Relaxed structures from a DFT study of Al on W's site paired with one W vacancy in Al5W (P6322)

They can include metastable forms and reference structures, such as a clean host or a free molecule. Learned potentials proposed many of the starting structures, and made any amorphous part.

A periodic cell (Al181W34), relaxed in r2SCAN:
215
Lattice="7.3038 -12.6506 0 -7.3038 -12.6506 0 0 0 -17.6674" pbc="T T T"
Al 0.819 -23.878 -17.662
Al 0.787 -21.084 -17.661
Al 3.252 -19.655 -17.657
Al 0.818 -18.285 -17.662
Al -1.647 -16.865 -17.662
Al 3.228 -16.865 -17.66
Al -4.05 -15.444 -17.664
Al 0.82 -15.435 -17.664
Al -1.613 -14.07 -17.665
Al 3.262 -14.075 -17.655
Al -4.077 -12.653 -17.661
Al 0.789 -12.65 -17.654
Al 5.664 -12.645 -17.663
Al -1.616 -11.224 -17.656
Al 3.257 -11.223 -17.66
Al -4.05 -9.857 -17.656
Al 0.825 -9.851 -17.651
Al -1.648 -8.435 -17.658
Al 3.228 -8.43 -17.663
Al 0.822 -7.005 -17.66
Al -1.613 -5.639 -17.657
Al 3.253 -5.636 -17.664
Al 0.791 -4.214 -17.666
Al -1.606 -2.791 -17.661
W -0.001 -22.489 -15.459
Al -2.434 -21.083 -15.46
Al -0.001 -19.679 -15.46
W -2.435 -18.274 -15.46
W 2.433 -18.274 -15.46
Al -0.001 -16.866 -15.462
Al -2.435 -15.46 -15.462
Al 2.432 -15.461 -15.461
W -4.871 -14.057 -15.46
W 0 -14.057 -15.461
W 4.873 -14.053 -15.46
Al -2.436 -12.651 -15.46
Al 2.437 -12.651 -15.46
Al -4.869 -11.246 -15.458
Al -0.001 -11.245 -15.46
Al 4.872 -11.243 -15.46
W -2.436 -9.838 -15.458
W 2.44 -9.836 -15.46
Al -4.869 -8.434 -15.458
Al 0.001 -8.431 -15.46
Al -2.436 -7.03 -15.458
Al 2.438 -7.026 -15.459
W 0.004 -5.62 -15.459
Al -2.432 -4.215 -15.46
Al 2.434 -4.214 -15.459
Al 0.005 -2.808 -15.46
Al 0.002 -0.001 -15.461
Al -0.791 -21.088 -13.254
Al -3.253 -19.661 -13.253
Al 1.615 -19.666 -13.258
Al -0.824 -18.293 -13.258
Al -3.228 -16.869 -13.257
Al 1.646 -16.873 -13.263
Al -0.823 -15.445 -13.264
Al 4.048 -15.444 -13.263
Al -3.258 -14.071 -13.258
Al 1.609 -14.077 -13.261
Al -5.662 -12.652 -13.255
Al -0.79 -12.654 -13.264
Al 4.082 -12.652 -13.259
Al -3.253 -11.228 -13.255
Al 1.619 -11.226 -13.268
Al 6.483 -11.231 -13.255
Al -5.691 -9.861 -13.258
Al -0.823 -9.858 -13.265
Al 4.052 -9.856 -13.256
Al -3.219 -8.439 -13.255
Al 1.647 -8.434 -13.259
Al -0.82 -7.005 -13.264
Al -3.253 -5.638 -13.259
Al 1.619 -5.639 -13.256
Al -0.786 -4.212 -13.258
Al -0.82 -1.424 -13.254
Al -5.686 -15.439 -13.248
Al -0.005 -22.495 -11.052
W -0.001 -19.683 -11.053
Al 2.442 -18.289 -11.059
Al 0.002 -16.88 -11.075
W -2.445 -15.468 -11.063
W 2.446 -15.48 -11.07
Al -2.434 -12.653 -11.062
Al 2.44 -12.652 -11.083
W -4.878 -11.252 -11.055
W 0.021 -11.242 -11.088
Al 2.438 -9.836 -11.057
Al -4.864 -8.446 -11.067
Al 0.001 -8.428 -11.084
W -2.427 -7.019 -11.064
Al 0.009 -5.615 -11.056
Al -2.428 -4.214 -11.065
Al -2.433 -18.27 -11.047
Al -4.868 -16.865 -11.049
Al -0.01 -14.068 -11.045
Al 4.866 -14.059 -11.049
Al -4.862 -14.034 -11.041
Al 7.298 -12.653 -11.049
W 4.869 -11.244 -11.047
Al -2.424 -9.857 -11.03
Al 4.869 -8.432 -11.05
W 2.439 -7.029 -11.046
W 0.003 -2.808 -11.038
Al 0.776 -21.1 -8.859
Al 0.845 -18.328 -8.859
Al 3.241 -16.903 -8.861
Al 0.843 -15.47 -8.89
Al -1.633 -14.083 -8.85
Al 0.78 -12.666 -8.9
Al 3.257 -11.209 -8.854
Al -4.032 -9.899 -8.864
Al 0.794 -9.853 -8.863
Al -1.647 -8.431 -8.88
Al 0.836 -6.989 -8.854
Al -1.604 -5.632 -8.859
Al -1.608 -22.501 -8.84
Al -1.619 -19.648 -8.843
Al -4.037 -18.274 -8.838
Al -1.629 -16.834 -8.839
Al -4.063 -15.428 -8.847
Al 5.682 -15.439 -8.834
Al -6.487 -14.059 -8.836
Al 3.218 -14.086 -8.846
Al 5.643 -12.65 -8.837
Al -4.011 -12.631 -8.758
Al -1.571 -11.283 -8.844
Al -6.481 -11.242 -8.847
Al 3.221 -8.434 -8.835
Al -4.025 -7.061 -8.837
Al 0.796 -4.207 -8.83
W 0.027 -22.492 -6.63
Al 2.366 -21.045 -6.62
Al -0.013 -19.686 -6.626
W 2.429 -18.276 -6.626
W -2.423 -18.248 -6.622
Al 0 -16.946 -6.632
Al 2.475 -15.502 -6.632
Al -2.497 -15.427 -6.637
W -4.928 -14.09 -6.626
Al -0.002 -14.075 -6.641
W 4.836 -14.055 -6.623
Al 7.294 -12.657 -6.627
Al 2.493 -12.619 -6.627
Al -4.871 -11.316 -6.615
Al 0.019 -11.234 -6.626
Al 4.875 -11.236 -6.627
W 2.397 -9.861 -6.626
Al -2.452 -9.831 -6.611
Al 0.056 -8.399 -6.625
Al 4.87 -8.433 -6.626
Al -2.449 -6.973 -6.62
Al 2.445 -7.027 -6.625
W -0.016 -5.651 -6.63
Al -2.428 -4.213 -6.626
Al 2.424 -4.221 -6.625
Al 0.003 -2.809 -6.626
Al -3.206 -14.025 -4.494
Al -0.802 -23.877 -4.414
Al -0.783 -21.095 -4.409
Al -3.249 -19.659 -4.412
Al 1.591 -19.621 -4.393
Al -0.844 -18.296 -4.393
Al 4.024 -18.259 -4.391
Al -3.239 -16.859 -4.405
Al 1.611 -16.822 -4.415
Al -5.681 -15.455 -4.416
Al -0.851 -15.409 -4.388
Al 4.059 -15.44 -4.393
Al 1.613 -14.078 -4.372
Al -5.654 -12.672 -4.405
Al -0.818 -12.586 -4.408
Al 4.104 -12.649 -4.398
Al 1.602 -11.253 -4.389
Al -3.275 -11.239 -4.402
Al -5.656 -9.861 -4.413
Al -0.841 -9.858 -4.352
Al 4.045 -9.86 -4.417
Al -3.238 -8.402 -4.362
Al 1.66 -8.442 -4.399
Al -0.852 -7.037 -4.406
Al 1.604 -5.655 -4.415
Al -0.792 -4.226 -4.419
Al -0.811 -1.424 -4.423
Al 0.004 -22.489 -2.205
Al 2.424 -21.076 -2.177
W -0.005 -19.677 -2.199
Al -2.442 -18.274 -2.2
Al 2.424 -18.258 -2.193
Al -0.008 -16.856 -2.185
W -2.445 -15.465 -2.197
W 2.446 -15.459 -2.188
Al -4.847 -14.06 -2.211
Al 4.879 -14.052 -2.197
Al -0.01 -14.038 -2.222
Al 2.44 -12.651 -2.168
Al -7.301 -12.65 -2.203
Al -2.436 -12.648 -2.191
W -4.88 -11.25 -2.189
W 0.013 -11.228 -2.164
W 4.87 -11.24 -2.206
Al -2.45 -9.841 -2.207
Al 2.439 -9.837 -2.195
Al 0.001 -8.428 -2.169
Al 4.87 -8.434 -2.203
W -2.445 -7.008 -2.182
W 2.435 -7.028 -2.204
Al -0.004 -5.623 -2.203
Al -2.429 -4.212 -2.187
Al 2.43 -4.22 -2.203
W 0.004 -2.809 -2.215
Al -1.611 -22.504 0.001
Al -1.617 -19.658 0.002
Al -6.476 -14.071 -0.004

A periodic cell (Al181W34), relaxed in r2SCAN:
215
Lattice="7.3038 -12.6506 0 -7.3038 -12.6506 0 0 0 -17.6674" pbc="T T T"
Al 0.818 -23.878 -17.662
Al -1.614 -19.663 -17.663
Al 3.252 -19.659 -17.661
Al 0.82 -18.287 -17.661
Al -1.647 -16.868 -17.658
Al 3.227 -16.865 -17.66
Al -4.051 -15.446 -17.661
Al 0.819 -15.436 -17.663
Al -1.614 -14.069 -17.662
Al 3.259 -14.074 -17.656
Al -4.08 -12.652 -17.659
Al 0.789 -12.648 -17.656
Al 5.661 -12.647 -17.662
Al -1.616 -11.22 -17.658
Al 3.256 -11.223 -17.662
Al -4.049 -9.854 -17.663
Al 0.822 -9.849 -17.657
Al -1.646 -8.432 -17.664
Al 3.227 -8.432 -17.665
Al 0.818 -7.01 -17.665
Al -1.615 -5.64 -17.659
Al 3.253 -5.64 -17.664
Al -1.61 -2.793 -17.662
W -0.002 -22.488 -15.46
Al 0.001 -19.681 -15.46
W -2.435 -18.276 -15.459
W 2.433 -18.274 -15.459
Al 0.001 -16.867 -15.46
Al -2.435 -15.461 -15.461
Al 2.433 -15.462 -15.461
W -4.871 -14.057 -15.46
W -0.001 -14.056 -15.461
W 4.871 -14.055 -15.46
Al 2.436 -12.65 -15.461
Al -2.437 -12.649 -15.46
Al -4.87 -11.243 -15.459
Al -0.002 -11.242 -15.46
Al 4.87 -11.242 -15.46
W -2.436 -9.838 -15.459
W 2.437 -9.836 -15.46
Al -4.867 -8.434 -15.459
Al -0.001 -8.432 -15.459
Al 4.868 -8.434 -15.46
Al -2.436 -7.031 -15.458
Al 2.434 -7.029 -15.459
W 0.002 -5.622 -15.459
Al -2.433 -4.217 -15.46
Al 2.432 -4.217 -15.46
Al 0.002 -2.811 -15.46
Al -0.001 -0.001 -15.46
Al 1.611 -22.505 -13.257
Al -0.796 -21.086 -13.255
Al 1.618 -19.67 -13.254
Al -0.824 -18.294 -13.257
Al -3.227 -16.869 -13.258
Al 1.648 -16.876 -13.26
Al -5.689 -15.442 -13.252
Al -0.822 -15.447 -13.264
Al 4.049 -15.446 -13.261
Al -3.26 -14.07 -13.26
Al 1.613 -14.079 -13.264
Al -0.79 -12.654 -13.265
Al 4.081 -12.653 -13.26
Al -5.665 -12.65 -13.26
Al -3.256 -11.223 -13.256
Al 1.617 -11.227 -13.265
Al 6.482 -11.228 -13.255
Al -0.825 -9.856 -13.257
Al 4.046 -9.856 -13.254
Al 1.638 -8.436 -13.252
Al -0.821 -7.01 -13.258
Al 4.047 -7.011 -13.253
Al -3.252 -5.641 -13.257
Al 1.616 -5.642 -13.257
Al -0.786 -4.214 -13.257
Al -0.821 -1.426 -13.256
Al -3.224 -8.439 -13.249
Al -0.007 -22.489 -11.055
W -0.001 -19.686 -11.054
Al 2.443 -18.296 -11.055
Al 0.006 -16.881 -11.076
W -2.443 -15.464 -11.066
W 2.447 -15.477 -11.068
Al 0.002 -14.069 -11.051
Al -4.872 -14.045 -11.053
Al 2.44 -12.651 -11.08
Al 7.297 -12.653 -11.054
Al -2.43 -12.646 -11.075
W -4.886 -11.249 -11.066
W 0.015 -11.247 -11.085
Al 2.432 -9.834 -11.053
Al -0.014 -8.429 -11.058
W -2.428 -7.021 -11.054
Al 0.007 -5.619 -11.053
Al -2.426 -4.217 -11.062
Al 2.436 -4.216 -11.055
Al -2.433 -18.271 -11.047
Al 4.867 -14.059 -11.047
W 4.867 -11.246 -11.047
Al -2.433 -9.848 -11.012
Al -4.861 -8.453 -11.047
Al 4.866 -8.433 -11.049
W 2.435 -7.027 -11.044
W 0 -2.809 -11.037
Al 0.806 -23.874 -8.857
Al 0.779 -21.097 -8.852
Al 0.847 -18.332 -8.86
Al 3.245 -16.908 -8.862
Al 0.848 -15.474 -8.885
Al -4.055 -15.432 -8.857
Al -1.603 -14.103 -8.885
Al 0.789 -12.655 -8.899
Al 3.254 -11.203 -8.854
Al -1.618 -22.496 -8.841
Al -1.616 -19.654 -8.841
Al -4.037 -18.276 -8.837
Al -1.619 -16.849 -8.845
Al 5.687 -15.442 -8.829
Al -6.475 -14.06 -8.831
Al 3.223 -14.083 -8.841
Al -4.071 -12.604 -8.836
Al 5.649 -12.648 -8.834
Al -1.586 -11.237 -8.833
Al -4.002 -9.906 -8.813
Al 0.782 -9.845 -8.846
Al -1.674 -8.47 -8.809
Al 3.218 -8.431 -8.835
Al -4.014 -7.074 -8.819
Al 0.834 -6.991 -8.845
Al -1.602 -5.644 -8.848
Al 0.798 -4.208 -8.833
W 0.006 -22.484 -6.63
Al 2.405 -21.059 -6.621
Al -0.003 -19.692 -6.626
W -2.422 -18.258 -6.622
W 2.42 -18.262 -6.626
Al 0.003 -16.955 -6.629
Al -2.473 -15.481 -6.627
Al 2.486 -15.503 -6.631
W -4.833 -14.052 -6.628
Al 0.012 -14.091 -6.644
W 4.846 -14.051 -6.622
Al -7.301 -12.648 -6.626
Al -2.486 -12.601 -6.614
Al 2.488 -12.608 -6.63
Al -4.906 -11.254 -6.622
Al 0.011 -11.209 -6.627
Al 4.878 -11.235 -6.627
W 2.418 -9.854 -6.626
Al 0.027 -8.406 -6.622
Al 4.868 -8.432 -6.626
Al -2.447 -6.99 -6.62
Al 2.44 -7.029 -6.625
W 0.001 -5.628 -6.629
Al -2.425 -4.221 -6.626
Al 2.433 -4.22 -6.626
Al 0.005 -2.806 -6.626
Al -0.801 -23.872 -4.413
Al -0.783 -21.091 -4.409
Al 1.597 -19.626 -4.399
Al -0.84 -18.302 -4.392
Al 4.024 -18.268 -4.399
Al -3.24 -16.883 -4.393
Al 1.613 -16.824 -4.413
Al -5.679 -15.449 -4.421
Al -0.844 -15.421 -4.378
Al 4.062 -15.443 -4.396
Al -3.228 -14.079 -4.409
Al 1.608 -14.078 -4.374
Al -5.647 -12.659 -4.401
Al -0.819 -12.588 -4.387
Al 4.099 -12.645 -4.402
Al 1.599 -11.247 -4.396
Al -3.282 -11.149 -4.414
Al -0.866 -9.852 -4.404
Al 4.049 -9.86 -4.416
Al -5.65 -9.845 -4.422
Al -3.209 -8.424 -4.426
Al 1.659 -8.445 -4.406
Al -0.857 -7.043 -4.426
Al 4.053 -7.019 -4.413
Al 1.605 -5.655 -4.416
Al -0.79 -4.224 -4.419
Al -0.812 -1.421 -4.422
Al 0.007 -22.488 -2.208
Al 2.437 -21.075 -2.198
W -0.003 -19.678 -2.197
Al -2.44 -18.28 -2.196
Al 2.425 -18.26 -2.195
Al -0.006 -16.862 -2.181
W -2.444 -15.467 -2.187
W 2.446 -15.46 -2.188
Al -4.865 -14.061 -2.199
Al 4.877 -14.052 -2.198
Al -0.01 -14.043 -2.216
Al 2.437 -12.651 -2.174
Al -7.303 -12.648 -2.199
Al -2.445 -12.632 -2.178
W -4.883 -11.252 -2.187
W 0.006 -11.233 -2.168
W 4.87 -11.244 -2.207
Al -2.446 -9.828 -2.226
Al 2.438 -9.838 -2.197
Al -0.004 -8.435 -2.192
Al 4.871 -8.437 -2.203
W -2.442 -7.008 -2.19
W 2.43 -7.031 -2.206
Al -0.006 -5.628 -2.208
Al -2.431 -4.216 -2.189
Al 2.425 -4.221 -2.198
W 0.002 -2.81 -2.214
Al -1.61 -22.505 -0.002
Al 0.794 -21.087 0
Al 0.787 -4.218 0.002
Al 0.821 -1.423 0.001

A periodic cell (Al181W34), relaxed in r2SCAN:
215
Lattice="7.3038 -12.6506 0 -7.3038 -12.6506 0 0 0 -17.6674" pbc="T T T"
Al 3.228 -16.869 -17.663
Al 3.258 -14.076 -17.662
Al -1.613 -11.224 -17.662
Al -1.613 -5.642 -17.665
Al 0.788 -4.215 -17.664
Al -1.611 -2.793 -17.666
W 0.004 -22.494 -15.459
Al -2.43 -21.083 -15.472
Al 2.43 -21.085 -15.469
Al 0.001 -19.681 -15.463
W -2.436 -18.279 -15.461
W 2.435 -18.275 -15.459
Al 0.002 -16.876 -15.47
Al 4.868 -16.866 -15.462
Al -2.44 -15.473 -15.473
Al 2.429 -15.46 -15.462
W -4.871 -14.059 -15.465
W -0.006 -14.075 -15.493
W 4.868 -14.056 -15.459
Al -2.435 -12.659 -15.488
Al 2.438 -12.652 -15.484
Al 4.877 -11.251 -15.471
Al -4.865 -11.248 -15.46
W -2.44 -9.836 -15.471
W 2.45 -9.84 -15.481
Al -0.001 -8.439 -15.483
Al -2.439 -7.026 -15.466
Al 2.434 -7.039 -15.46
W -0.001 -5.631 -15.46
Al 2.429 -4.226 -15.462
Al -0.001 -2.813 -15.461
Al 0.004 -0.005 -15.462
Al 0.004 -11.25 -15.447
Al -0.809 -23.884 -13.255
Al -0.787 -21.091 -13.253
Al 1.612 -19.659 -13.254
Al -0.833 -18.295 -13.256
Al 4.047 -18.286 -13.253
Al -3.237 -16.881 -13.26
Al 1.642 -16.862 -13.259
Al -0.829 -15.455 -13.275
Al 4.042 -15.438 -13.256
Al -3.274 -14.105 -13.28
Al 1.588 -14.046 -13.259
Al -5.652 -12.653 -13.258
Al -0.773 -12.679 -13.302
Al 4.095 -12.655 -13.26
Al -3.224 -11.23 -13.253
Al 1.627 -11.222 -13.29
Al -5.681 -9.862 -13.251
Al -0.831 -9.878 -13.276
Al 4.069 -9.86 -13.276
Al 1.632 -8.473 -13.251
Al -3.234 -8.426 -13.265
Al -0.84 -6.995 -13.268
Al 4.039 -7.023 -13.25
Al 1.606 -5.659 -13.254
Al -0.794 -4.21 -13.26
Al 1.604 -2.809 -13.26
Al -0.815 -1.425 -13.255
Al 2.44 -18.278 -11.055
Al -0.005 -16.883 -11.07
W -2.458 -15.46 -11.08
W 2.434 -15.453 -11.062
Al -4.892 -14.065 -11.054
Al -2.508 -12.698 -11.062
W 4.87 -11.245 -11.067
Al -2.431 -4.218 -11.053
Al 2.429 -4.226 -11.052
Al -0.001 -22.495 -11.047
Al -2.425 -21.08 -11.045
Al 2.425 -21.085 -11.043
W -0.003 -19.681 -11.049
Al -2.443 -18.273 -11.048
Al 0.012 -14.117 -11.029
Al 4.878 -14.062 -11.042
Al 2.491 -12.697 -11.015
W -4.857 -11.251 -11.044
Al 0.015 -11.274 -10.992
Al -2.491 -9.817 -11.033
Al 2.5 -9.823 -11.044
Al -0.005 -8.353 -11.041
W 2.419 -7.051 -11.032
W -2.425 -7.044 -11.042
Al -0.002 -5.612 -11.042
W -0.004 -2.814 -11.038
Al -0.001 -0.001 -11.047
Al 0.837 -18.3 -8.863
Al 3.236 -16.872 -8.859
Al -4.048 -15.428 -8.858
Al 0.835 -15.412 -8.874
Al -1.558 -14.045 -8.889
Al 0.805 -23.88 -8.843
Al 0.788 -21.094 -8.843
Al -1.61 -19.647 -8.838
Al -4.041 -18.278 -8.835
Al -1.626 -16.819 -8.847
Al 5.673 -15.439 -8.825
Al 3.217 -14.051 -8.821
Al -4.112 -12.651 -8.835
Al 5.643 -12.651 -8.835
Al -1.557 -11.258 -8.78
Al 3.217 -11.251 -8.848
Al -4.047 -9.874 -8.812
Al 0.835 -9.892 -8.795
Al 5.673 -9.864 -8.844
Al -1.626 -8.484 -8.823
Al 3.236 -8.431 -8.81
Al -4.04 -7.024 -8.835
Al 0.837 -7.003 -8.807
Al -1.61 -5.655 -8.831
Al 0.788 -4.208 -8.827
Al 0.805 -1.423 -8.827
Al 0.015 -14.028 -6.679
Al 2.491 -12.605 -6.653
W -0.004 -22.489 -6.632
Al -2.431 -21.084 -6.617
Al 2.429 -21.077 -6.618
Al -0.001 -19.69 -6.628
W -2.425 -18.258 -6.627
W 2.42 -18.252 -6.638
Al -0.005 -16.949 -6.628
Al -2.491 -15.485 -6.636
Al 2.5 -15.479 -6.625
W -4.856 -14.051 -6.625
W 4.87 -14.057 -6.603
Al -2.507 -12.604 -6.607
Al -4.892 -11.237 -6.615
Al 0.013 -11.185 -6.64
Al 4.879 -11.241 -6.627
W -2.457 -9.842 -6.59
W 2.435 -9.849 -6.607
Al -0.005 -8.42 -6.6
Al -2.442 -7.03 -6.621
Al 2.441 -7.025 -6.614
W -0.003 -5.621 -6.621
Al -2.424 -4.223 -6.624
Al 2.425 -4.218 -6.627
Al -0.001 -2.808 -6.623
Al -0.001 0 -6.623
Al -0.815 -23.877 -4.414
Al 1.604 -22.493 -4.41
Al -0.793 -21.092 -4.41
Al 1.606 -19.643 -4.416
Al -0.84 -18.307 -4.402
Al 4.039 -18.28 -4.419
Al -3.233 -16.876 -4.404
Al 1.632 -16.829 -4.418
Al -5.681 -15.44 -4.419
Al -0.831 -15.424 -4.394
Al 4.07 -15.442 -4.393
Al -3.224 -14.072 -4.416
Al 1.627 -14.08 -4.379
Al -5.652 -12.649 -4.412
Al -0.772 -12.623 -4.368
Al 4.095 -12.647 -4.409
Al 1.589 -11.256 -4.41
Al -3.273 -11.197 -4.389
Al 4.043 -9.864 -4.413
Al -0.829 -9.847 -4.394
Al -3.236 -8.421 -4.41
Al 1.642 -8.44 -4.41
Al -0.833 -7.007 -4.414
Al 4.047 -7.016 -4.416
Al 1.613 -5.643 -4.415
Al -0.787 -4.212 -4.416
Al -0.809 -1.418 -4.414
Al -0.001 -22.489 -2.208
Al 2.429 -21.076 -2.208
W -0.001 -19.671 -2.21
Al -2.439 -18.276 -2.203
Al 2.434 -18.263 -2.209
Al -0.001 -16.863 -2.187
W -2.44 -15.466 -2.198
W 2.45 -15.462 -2.188
Al -4.865 -14.055 -2.209
Al 0.004 -14.052 -2.223
Al 4.878 -14.052 -2.198
Al 2.438 -12.651 -2.185
Al -7.3 -12.647 -2.207
Al -2.434 -12.643 -2.181
W -4.871 -11.243 -2.205
W -0.006 -11.227 -2.176
W 4.868 -11.246 -2.21
Al -2.44 -9.83 -2.196
Al 2.429 -9.842 -2.207
Al 0.002 -8.426 -2.2
Al 4.868 -8.437 -2.208
W -2.436 -7.023 -2.208
W 2.435 -7.027 -2.21
Al 0.001 -5.621 -2.206
Al -2.43 -4.22 -2.198
Al 2.431 -4.217 -2.201
W 0.004 -2.808 -2.211
Al 0.788 -21.087 -0.006
Al -1.613 -19.66 -0.005
Al 3.255 -19.658 -0.003
Al 0.827 -18.293 -0.004
Al -1.646 -16.871 0.001
Al -4.052 -15.447 -0.003
Al 0.825 -15.445 -0.002
Al -1.613 -14.079 -0.007
Al -4.081 -12.651 -0.001
Al 0.789 -12.651 -0.001
Al 5.665 -12.651 -0.001
Al -6.482 -11.227 -0.001
Al 3.258 -11.226 -0.007
Al -4.052 -9.855 0
Al 0.824 -9.857 0
Al 5.693 -9.858 -0.004
Al -1.646 -8.431 -0.003
Al 3.228 -8.434 -0.006
Al 0.827 -7.01 0.002
Al 3.255 -5.644 0.001
Al 0.822 -1.424 -0.002

A periodic cell (Al181W34), relaxed in r2SCAN:
215
Lattice="7.3038 -12.6506 0 -7.3038 -12.6506 0 0 0 -17.6674" pbc="T T T"
Al -1.649 -16.869 -17.665
Al 3.227 -16.867 -17.664
Al 3.257 -14.073 -17.665
Al -1.615 -5.638 -17.665
Al 3.253 -5.642 -17.664
Al 0.788 -4.214 -17.665
Al -1.611 -2.792 -17.664
W 0 -22.495 -15.456
Al -2.433 -21.083 -15.47
Al 2.429 -21.086 -15.47
Al 0 -19.684 -15.46
W -2.438 -18.28 -15.457
W 2.434 -18.275 -15.458
Al 0.002 -16.878 -15.473
Al 4.867 -16.864 -15.46
Al -2.443 -15.469 -15.477
Al 2.427 -15.46 -15.462
W -4.87 -14.056 -15.46
W -0.009 -14.073 -15.493
W 4.865 -14.053 -15.459
Al -7.3 -12.653 -15.461
Al -2.439 -12.657 -15.492
Al 2.431 -12.651 -15.489
Al -4.868 -11.245 -15.464
Al -0.006 -11.249 -15.453
Al 4.875 -11.248 -15.467
W -2.449 -9.83 -15.488
W 2.442 -9.841 -15.47
Al -0.007 -8.432 -15.488
Al -2.441 -7.022 -15.469
Al 2.432 -7.037 -15.458
W -0.002 -5.625 -15.46
Al 2.429 -4.223 -15.463
Al -0.002 -2.811 -15.46
Al -0.827 -18.3 -13.256
Al -3.238 -16.886 -13.26
Al 1.644 -16.867 -13.258
Al -0.832 -15.468 -13.287
Al 4.043 -15.441 -13.256
Al -3.27 -14.101 -13.274
Al 1.583 -14.054 -13.262
Al -5.653 -12.651 -13.253
Al -0.784 -12.678 -13.308
Al 4.101 -12.655 -13.268
Al -3.22 -11.228 -13.264
Al 1.608 -11.218 -13.286
Al -0.852 -9.863 -13.301
Al 4.068 -9.859 -13.271
Al 1.624 -8.463 -13.25
Al -3.234 -8.427 -13.268
Al -0.84 -6.992 -13.268
Al 1.605 -5.659 -13.256
Al -3.255 -5.636 -13.251
Al -0.794 -4.21 -13.26
Al 1.606 -2.809 -13.259
Al -0.813 -1.428 -13.255
Al -0.811 -23.885 -13.249
Al -0.785 -21.094 -13.249
Al 1.618 -19.666 -13.25
Al -5.679 -9.861 -13.248
Al 4.04 -7.024 -13.249
Al 2.446 -18.289 -11.053
Al 0.003 -16.89 -11.069
W -2.445 -15.477 -11.086
W 2.441 -15.462 -11.061
Al -4.888 -14.074 -11.056
Al -2.499 -12.697 -11.052
Al 2.506 -12.695 -11.054
W 4.858 -11.255 -11.05
Al 2.429 -4.234 -11.056
Al 0.008 -22.5 -11.044
Al -2.417 -21.077 -11.041
W 0.004 -19.686 -11.047
Al -2.433 -18.273 -11.043
Al -0.008 -14.135 -11.042
Al 4.879 -14.071 -11.041
W -4.837 -11.258 -11.046
Al -0.012 -11.245 -11.023
Al -2.481 -9.83 -11.049
Al 2.51 -9.8 -11.046
Al -4.862 -8.448 -11.026
Al -0.008 -8.36 -11.03
W -2.417 -7.049 -11.042
W 2.423 -7.046 -11.034
Al -0.001 -5.617 -11.041
Al -2.424 -4.226 -11.049
W -0.002 -2.816 -11.038
Al 0 -0.004 -11.04
Al 0.849 -18.324 -8.857
Al 3.251 -16.898 -8.86
Al 0.852 -15.469 -8.854
Al -4.063 -15.444 -8.859
Al -1.616 -14.028 -8.883
Al -4.089 -12.671 -8.853
Al -1.609 -22.504 -8.841
Al 0.816 -21.111 -8.84
Al -1.597 -19.648 -8.835
Al -4.035 -18.276 -8.833
Al -1.623 -16.81 -8.842
Al 3.223 -14.091 -8.809
Al 5.641 -12.651 -8.832
Al 0.773 -12.618 -8.823
Al -6.472 -11.231 -8.838
Al 3.237 -11.203 -8.848
Al -3.943 -9.936 -8.81
Al 0.846 -9.863 -8.81
Al -1.62 -8.58 -8.812
Al 3.245 -8.413 -8.804
Al -4.025 -7.05 -8.831
Al 0.837 -7.002 -8.807
Al -1.603 -5.687 -8.828
Al 0.788 -4.21 -8.826
Al -1.618 -2.803 -8.823
Al 0.816 -1.42 -8.826
Al -2.483 -12.523 -6.731
Al -0.086 -11.153 -6.702
Al 0.001 -25.297 -6.625
W 0.001 -22.49 -6.628
Al -2.427 -21.081 -6.613
Al 0.005 -19.694 -6.626
W 2.425 -18.254 -6.631
W -2.419 -18.25 -6.627
Al 0.001 -16.949 -6.622
Al -2.494 -15.474 -6.632
Al 2.499 -15.5 -6.616
W -4.858 -14.051 -6.62
Al -0.001 -14.052 -6.618
W 4.853 -14.049 -6.616
Al 2.496 -12.594 -6.608
Al -4.873 -11.234 -6.622
Al 4.884 -11.233 -6.622
W 2.452 -9.833 -6.601
Al -4.865 -8.431 -6.624
Al -0.006 -8.421 -6.601
Al -2.437 -7.033 -6.622
Al 2.442 -7.019 -6.612
W 0.003 -5.617 -6.619
Al -2.42 -4.228 -6.624
Al 2.427 -4.216 -6.621
Al 0.002 -2.802 -6.622
W -2.464 -9.792 -6.537
Al -0.811 -23.873 -4.409
Al 1.614 -22.493 -4.414
Al -0.792 -21.092 -4.406
Al 1.605 -19.646 -4.413
Al -0.841 -18.311 -4.399
Al 4.04 -18.276 -4.417
Al -3.237 -16.871 -4.401
Al 1.63 -16.836 -4.411
Al -5.678 -15.434 -4.416
Al -0.841 -15.437 -4.383
Al 4.071 -15.44 -4.393
Al 1.621 -14.081 -4.377
Al -3.208 -14.049 -4.446
Al -5.652 -12.644 -4.416
Al -0.793 -12.614 -4.383
Al 4.102 -12.64 -4.399
Al -3.27 -11.205 -4.399
Al 1.56 -11.243 -4.436
Al 4.04 -9.863 -4.407
Al -0.833 -9.833 -4.385
Al -3.244 -8.412 -4.399
Al 1.64 -8.432 -4.409
Al -0.831 -7.008 -4.413
Al 4.046 -7.014 -4.415
Al 1.612 -5.639 -4.411
Al -0.783 -4.208 -4.415
Al -0.81 -1.416 -4.418
Al -0.001 -22.487 -2.207
Al 2.424 -21.074 -2.209
W -0.005 -19.671 -2.203
Al -2.442 -18.276 -2.2
Al 2.433 -18.262 -2.207
Al -0.005 -16.865 -2.184
W -2.445 -15.465 -2.199
W 2.448 -15.457 -2.19
Al -4.861 -14.051 -2.213
Al -0.003 -14.047 -2.226
Al 4.878 -14.049 -2.198
Al -7.299 -12.647 -2.208
Al -2.439 -12.642 -2.195
Al 2.434 -12.642 -2.192
W -4.873 -11.241 -2.206
W -0.005 -11.228 -2.183
W 4.867 -11.245 -2.203
Al -2.444 -9.83 -2.194
Al 2.426 -9.844 -2.21
Al 0.001 -8.422 -2.2
Al 4.866 -8.435 -2.206
W -2.439 -7.017 -2.208
W 2.435 -7.026 -2.206
Al -0.001 -5.617 -2.205
Al -2.432 -4.216 -2.198
Al 2.43 -4.214 -2.2
W 0.002 -2.805 -2.209
Al 0.819 -23.877 -0.001
Al -1.611 -22.506 -0.002
Al 0.787 -21.085 -0.003
Al -1.616 -19.659 -0.001
Al 3.253 -19.659 -0.003
Al 0.825 -18.292 -0.002
Al -4.056 -15.443 -0.003
Al 0.821 -15.442 -0.004
Al -6.481 -14.072 -0.002
Al -1.617 -14.076 -0.012
Al 0.784 -12.65 -0.005
Al -4.081 -12.648 -0.004
Al 5.665 -12.649 0.001
Al -1.617 -11.223 -0.002
Al 3.255 -11.223 -0.004
Al -4.057 -9.853 -0.004
Al 0.82 -9.855 -0.001
Al -1.647 -8.428 -0.008
Al 3.224 -8.435 -0.003
Al 0.825 -7.006 0.001
